Relaxed structures: Si0.09375Ge0.90625/ZnSe on Ge(110)

Each layer is strained to the substrate's lattice, and an alloy is one quasirandom cell.

A superlattice of the two layers (Ge58Se32Si6Zn32), relaxed in r2SCAN:
128
Lattice="7.9903 0 0 0 11.3 0 0 0 31.8583" pbc="T T T"
Ge 1.995 4.281 0.946
Ge 5.998 4.28 0.935
Ge 1.948 9.977 0.938
Ge 6.045 9.973 0.943
Ge 3.997 0.016 1.09
Si 0.001 0.077 1.091
Ge 0 5.678 1.09
Ge 3.998 5.672 1.102
Si 0.002 1.556 2.945
Ge 3.996 1.585 2.967
Ge 1.964 2.958 2.998
Ge 6.029 2.958 2.986
Ge 0.003 7.233 2.98
Ge 3.994 7.243 2.975
Ge 1.993 8.65 2.984
Ge 6 8.651 2.996
Ge 0.007 0.176 4.929
Ge 3.991 0.155 4.956
Ge 1.991 4.35 5.012
Ge 6.001 4.376 4.976
Ge 0.007 5.787 4.959
Ge 3.99 5.784 4.953
Ge 1.993 10.045 4.978
Ge 5.999 10.056 4.987
Ge 3.966 1.591 6.942
Ge 0 7.216 6.94
Ge 3.996 7.222 6.944
Ge 0.029 1.568 6.964
Si 1.993 2.969 6.975
Ge 5.998 2.968 6.969
Ge 1.989 8.636 6.971
Ge 6.002 8.637 6.972
Si 0.005 0.18 8.939
Ge 3.991 0.153 8.92
Ge 1.993 4.361 8.931
Ge 0.004 5.792 8.922
Ge 3.991 5.786 8.922
Ge 5.997 4.384 8.954
Ge 1.964 10.071 8.955
Ge 6.027 10.078 8.952
Si 0.002 1.543 10.869
Ge 3.994 1.563 10.907
Ge 1.966 2.941 10.935
Ge 6.025 2.94 10.932
Ge 0.004 7.207 10.911
Ge 3.991 7.216 10.899
Ge 1.993 8.627 10.932
Ge 5.997 8.63 10.934
Ge 0.005 0.198 12.855
Ge 3.988 0.175 12.906
Ge 1.99 4.368 12.943
Ge 5.999 4.398 12.912
Ge 0.007 5.805 12.905
Ge 3.988 5.796 12.883
Ge 1.991 10.068 12.912
Ge 5.997 10.078 12.917
Ge 5.991 2.845 14.804
Si 1.996 2.878 14.832
Ge 1.993 8.503 14.796
Ge 5.995 8.508 14.794
Ge 0.042 1.49 14.933
Ge 3.995 7.109 14.941
Ge 3.951 1.493 14.959
Ge 7.988 7.11 14.961
Zn 4.002 5.632 16.817
Zn 7.98 5.625 16.827
Zn 0.007 11.288 16.8
Zn 3.985 11.289 16.817
Se 1.996 4.119 16.873
Se 5.991 4.14 16.928
Se 1.997 9.791 16.922
Se 5.991 9.808 16.913
Se 3.995 1.256 18.927
Se 7.986 1.254 18.916
Zn 1.995 2.644 18.885
Zn 5.992 2.655 18.902
Se 3.992 6.905 18.92
Se 7.99 6.906 18.924
Zn 1.996 8.306 18.895
Zn 5.991 8.31 18.883
Se 1.996 4.091 20.861
Se 5.992 4.091 20.881
Zn 3.994 5.501 20.908
Zn 7.988 5.5 20.91
Se 1.995 9.74 20.877
Se 5.991 9.738 20.872
Zn 3.994 11.147 20.91
Zn 7.988 11.15 20.907
Se -0.001 1.266 22.896
Se 3.994 1.267 22.892
Zn 1.996 2.677 22.858
Zn 5.992 2.675 22.871
Se 0 6.917 22.894
Se 3.994 6.917 22.895
Zn 1.996 8.327 22.87
Zn 5.992 8.326 22.867
Se 1.997 4.09 24.852
Se 5.994 4.093 24.859
Zn 0.001 5.502 24.883
Zn 3.994 5.501 24.886
Se 1.997 9.744 24.859
Se 5.993 9.744 24.857
Zn 0.001 11.156 24.894
Zn 3.995 11.153 24.882
Zn 1.999 2.677 26.841
Zn 5.993 2.676 26.842
Zn 1.999 8.323 26.84
Zn 5.994 8.323 26.839
Se 0.001 1.267 26.895
Se 3.996 1.269 26.871
Se 0.001 6.915 26.874
Se 3.996 6.914 26.88
Se 1.999 4.082 28.831
Se 5.994 4.084 28.828
Se 2.002 9.733 28.824
Se 5.992 9.733 28.825
Zn 3.997 11.133 28.849
Zn 0.002 5.481 28.858
Zn 3.996 5.491 28.873
Zn 0.002 11.121 28.873
Se 3.997 1.315 30.824
Se 0.002 6.97 30.826
Se 3.996 6.987 30.848
Se 0.001 1.297 30.89
Zn 2.008 2.803 30.93
Zn 5.985 2.803 30.922
Zn 1.986 8.471 30.936
Zn 6.007 8.471 30.937
